Relaxed crystal structures

AlHf4Ta2N8 (I4/mmm), relaxed in r2SCAN:
{"group": "I4/mmm", "cell": {"a": 6.227, "c": 8.815}, "sites": [["Hf", "8f", 0.25, 0.25, 0.25], ["Ta", "4c", 0, 0.5, 0], ["Al", "2b", 0, 0, 0.5], ["N", "4e", 0, 0, 0.2695], ["N", "8h", 0.2644, 0.2644, 0], ["N", "4d", 0, 0.5, 0.25]]}

Hf4Zr2SiN8 (I4/mmm), relaxed in r2SCAN:
{"group": "I4/mmm", "cell": {"a": 6.314, "c": 8.927}, "sites": [["Hf", "8f", 0.25, 0.25, 0.25], ["Zr", "4c", 0, 0.5, 0], ["Si", "2b", 0, 0, 0.5], ["N", "4e", 0, 0, 0.2758], ["N", "8h", 0.278, 0.278, 0], ["N", "4d", 0, 0.5, 0.25]]}

Hf2Ta6N9 (Amm2), relaxed in r2SCAN:
{"group": "Amm2", "cell": {"a": 2.891, "b": 8.989, "c": 16.038}, "sites": [["Hf", "4e", 0.5, 0.3241, 0], ["Ta", "4e", 0.5, 0.1635, 0.1736], ["Ta", "4e", 0.5, 0.1696, 0.8348], ["Ta", "2a", 0, 0, 0.3404], ["Ta", "2a", 0, 0, 0.6701], ["N", "2a", 0, 0, 0.1406], ["N", "2a", 0, 0, 0.4694], ["N", "2a", 0, 0, 0.7988], ["N", "4d", 0, 0.2006, 0.9278], ["N", "4d", 0, 0.1933, 0.2712], ["N", "4d", 0, 0.2035, 0.6067]]}

Hf2Ta6N9 (P-6m2), relaxed in r2SCAN:
{"group": "P-6m2", "cell": {"a": 9.113, "c": 2.881}, "sites": [["Hf", "1c", "1/3", "2/3", 0], ["Hf", "1e", "2/3", "1/3", 0], ["Ta", "6m", 0.332, -0.0028, 0.5], ["N", "3j", 0.1399, 0.8601, 0], ["N", "3j", 0.4679, 0.5321, 0], ["N", "3j", 0.8038, 0.1962, 0]]}

Hf2Ta4W2N9 (Amm2), relaxed in r2SCAN:
{"group": "Amm2", "cell": {"a": 2.872, "b": 8.949, "c": 15.911}, "sites": [["Hf", "4e", 0.5, 0.3266, 0], ["Ta", "4e", 0.5, 0.1641, 0.1731], ["Ta", "4e", 0.5, 0.1696, 0.835], ["W", "2a", 0, 0, 0.3384], ["W", "2a", 0, 0, 0.6692], ["N", "2a", 0, 0, 0.1386], ["N", "2a", 0, 0, 0.4646], ["N", "2a", 0, 0, 0.7959], ["N", "4d", 0, 0.1951, 0.9292], ["N", "4d", 0, 0.1906, 0.2724], ["N", "4d", 0, 0.2003, 0.6069]]}

Hf2Ta6N9 (P-6m2), relaxed in r2SCAN:
{"group": "P-6m2", "cell": {"a": 8.96, "c": 2.857}, "sites": [["Hf", "1d", "1/3", "2/3", 0.5], ["Hf", "1f", "2/3", "1/3", 0.5], ["Ta", "6m", 0.3288, -0.0034, 0.5], ["N", "3j", 0.1314, 0.8686, 0], ["N", "3j", 0.4485, 0.5515, 0], ["N", "3j", 0.7811, 0.2189, 0]]}

Hf2Ta5W2N10 (Pmm2), relaxed in r2SCAN:
{"group": "Pmm2", "cell": {"a": 2.872, "b": 15.084, "c": 5.256}, "sites": [["Ta", "2h", 0.5, 0.1007, 0.5], ["Hf", "2h", 0.5, 0.2032, -0.0197], ["W", "2g", 0, 0.298, 0.4898], ["Ta", "2h", 0.5, 0.4036, -0.0061], ["Ta", "1d", 0.5, 0.5, 0.4787], ["N", "1a", 0, 0, 0.4221], ["N", "2g", 0, 0.1251, 0.7806], ["N", "2g", 0, 0.1817, 0.2962], ["N", "2g", 0, 0.3081, 0.871], ["N", "2g", 0, 0.4127, 0.3035], ["N", "1b", 0, 0.5, 0.8165]]}

YHf2Ta4N8 (P2/m), relaxed in r2SCAN:
{"group": "P2/m", "cell": {"a": 5.304, "b": 3.11, "c": 10.944, "beta": 90.27}, "sites": [["Y", "1a", 0, 0, 0], ["Hf", "1c", 0, 0, 0.5], ["Hf", "1h", 0.5, 0.5, 0.5], ["Ta", "2m", 0.6591, 0, 0.253], ["Ta", "2n", 0.1675, 0.5, 0.2574], ["N", "2m", 0.3194, 0, 0.153], ["N", "2n", 0.8353, 0.5, 0.1433], ["N", "2m", 0.3344, 0, 0.3851], ["N", "2n", 0.8325, 0.5, 0.3818]]}

YHf2Ta6N10 (Pm), relaxed in r2SCAN:
{"group": "Pm", "cell": {"a": 5.254, "b": 3.072, "c": 13.863, "beta": 90.03}, "sites": [["Y", "1a", -0.0093, 0, 0.0009], ["Hf", "1a", 0.0003, 0, 0.606], ["Hf", "1b", 0.5004, 0.5, 0.602], ["Ta", "1a", 0.6573, 0, 0.1994], ["Ta", "1b", 0.1688, 0.5, 0.2001], ["Ta", "1a", 0.6683, 0, 0.4074], ["Ta", "1b", 0.1675, 0.5, 0.4083], ["Ta", "1a", 0.3378, 0, 0.7976], ["Ta", "1b", 0.8297, 0.5, 0.7927], ["N", "1a", 0.3137, 0, 0.1195], ["N", "1b", 0.8301, 0.5, 0.1114], ["N", "1a", 0.3364, 0, 0.3121], ["N", "1b", 0.8331, 0.5, 0.3087], ["N", "1a", 0.333, 0, 0.5059], ["N", "1b", 0.8362, 0.5, 0.5059], ["N", "1a", 0.662, 0, 0.6928], ["N", "1b", 0.1698, 0.5, 0.695], ["N", "1a", 0.6752, 0, 0.8768], ["N", "1b", 0.1606, 0.5, 0.8832]]}

YHf4Ta4N10 (P2/m), relaxed in r2SCAN:
{"group": "P2/m", "cell": {"a": 5.346, "b": 3.122, "c": 13.723, "beta": 82.8}, "sites": [["Y", "1a", 0, 0, 0], ["Hf", "2m", 0.8652, 0, 0.3988], ["Hf", "2n", 0.3667, 0.5, 0.403], ["Ta", "2m", 0.5891, 0, 0.2023], ["Ta", "2n", 0.0998, 0.5, 0.2066], ["N", "2m", 0.2772, 0, 0.1226], ["N", "2n", 0.7976, 0.5, 0.115], ["N", "2m", 0.2319, 0, 0.3089], ["N", "2n", 0.7283, 0.5, 0.3055], ["N", "1g", 0.5, 0, 0.5], ["N", "1f", 0, 0.5, 0.5]]}

YHf2Ta6N10 (Pm), relaxed in PBEsol:
{"group": "Pm", "cell": {"a": 5.229, "b": 3.057, "c": 13.77, "beta": 90.1}, "sites": [["Y", "1a", -0.008, 0, 0.0009], ["Hf", "1a", 0.0007, 0, 0.6054], ["Hf", "1b", 0.5005, 0.5, 0.6023], ["Ta", "1a", 0.6582, 0, 0.1993], ["Ta", "1b", 0.1681, 0.5, 0.2003], ["Ta", "1a", 0.6682, 0, 0.4077], ["Ta", "1b", 0.1675, 0.5, 0.4085], ["Ta", "1a", 0.3375, 0, 0.7974], ["Ta", "1b", 0.8306, 0.5, 0.7928], ["N", "1a", 0.3158, 0, 0.1188], ["N", "1b", 0.8291, 0.5, 0.1113], ["N", "1a", 0.336, 0, 0.3112], ["N", "1b", 0.8323, 0.5, 0.3082], ["N", "1a", 0.3332, 0, 0.5046], ["N", "1b", 0.8359, 0.5, 0.5045], ["N", "1a", 0.6629, 0, 0.6944], ["N", "1b", 0.1697, 0.5, 0.6968], ["N", "1a", 0.6752, 0, 0.8776], ["N", "1b", 0.1623, 0.5, 0.8837]]}

LuHf2Ta4N8 (P2/m), relaxed in PBEsol:
{"group": "P2/m", "cell": {"a": 5.283, "b": 3.086, "c": 10.718, "beta": 90.39}, "sites": [["Lu", "1a", 0, 0, 0], ["Hf", "1c", 0, 0, 0.5], ["Hf", "1h", 0.5, 0.5, 0.5], ["Ta", "2m", 0.659, 0, 0.2495], ["Ta", "2n", 0.167, 0.5, 0.255], ["N", "2m", 0.3188, 0, 0.1474], ["N", "2n", 0.835, 0.5, 0.1373], ["N", "2m", 0.3342, 0, 0.3816], ["N", "2n", 0.8312, 0.5, 0.3778]]}

Hf2ZrTa4N8 (P2/m), relaxed in PBEsol:
{"group": "P2/m", "cell": {"a": 5.267, "b": 3.072, "c": 10.553, "beta": 90.64}, "sites": [["Zr", "1a", 0, 0, 0], ["Hf", "1c", 0, 0, 0.5], ["Hf", "1h", 0.5, 0.5, 0.5], ["Ta", "2m", 0.6554, 0, 0.2442], ["Ta", "2n", 0.1643, 0.5, 0.2527], ["N", "2m", 0.3152, 0, 0.1369], ["N", "2n", 0.8318, 0.5, 0.1281], ["N", "2m", 0.3331, 0, 0.3779], ["N", "2n", 0.828, 0.5, 0.3758]]}

LuHf2Ta4N8 (P2/m), relaxed in r2SCAN:
{"group": "P2/m", "cell": {"a": 5.306, "b": 3.101, "c": 10.798, "beta": 90.33}, "sites": [["Lu", "1a", 0, 0, 0], ["Hf", "1c", 0, 0, 0.5], ["Hf", "1h", 0.5, 0.5, 0.5], ["Ta", "2m", 0.6582, 0, 0.2492], ["Ta", "2n", 0.1673, 0.5, 0.2545], ["N", "2m", 0.3176, 0, 0.1482], ["N", "2n", 0.8362, 0.5, 0.1375], ["N", "2m", 0.3342, 0, 0.3834], ["N", "2n", 0.8317, 0.5, 0.3798]]}

LuHf2Ta4N8 (Cmcm), relaxed in r2SCAN:
{"group": "Cmcm", "cell": {"a": 3.125, "b": 10.284, "c": 21.046}, "sites": [["Lu", "4c", 0, 0.4251, 0.25], ["Hf", "8f", 0, 0.6338, 0.0328], ["Ta", "8f", 0, 0.9184, 0.0971], ["Ta", "8f", 0, 0.1692, 0.1631], ["N", "4a", 0, 0, 0], ["N", "8f", 0, 0.276, 0.0661], ["N", "8f", 0, 0.5388, 0.1343], ["N", "8f", 0, 0.8106, 0.1828], ["N", "4c", 0, 0.0939, 0.25]]}

LuHf2Ta4N8 (Cmcm), relaxed in r2SCAN:
{"group": "Cmcm", "cell": {"a": 6.132, "b": 10.618, "c": 10.641}, "sites": [["Lu", "4b", 0, 0.5, 0], ["Hf", "8d", 0.25, 0.25, 0], ["Ta", "4c", 0, 0.1633, 0.25], ["Ta", "4c", 0, 0.6673, 0.25], ["Ta", "8g", 0.257, 0.4205, 0.25], ["N", "8f", 0, 0.3304, 0.125], ["N", "8f", 0, 0.8306, 0.1262], ["N", "16h", 0.2514, 0.0883, 0.1293]]}

LuHf2Ta4N8 (P2/m), relaxed in r2SCAN:
{"group": "P2/m", "cell": {"a": 5.32, "b": 3.093, "c": 10.608, "beta": 90.65}, "sites": [["Hf", "1a", 0, 0, 0], ["Lu", "1c", 0, 0, 0.5], ["Hf", "1h", 0.5, 0.5, 0.5], ["Ta", "2m", 0.654, 0, 0.2411], ["Ta", "2n", 0.1644, 0.5, 0.2497], ["N", "2m", 0.3097, 0, 0.137], ["N", "2n", 0.8354, 0.5, 0.1233], ["N", "2m", 0.3391, 0, 0.3771], ["N", "2n", 0.8212, 0.5, 0.3701]]}
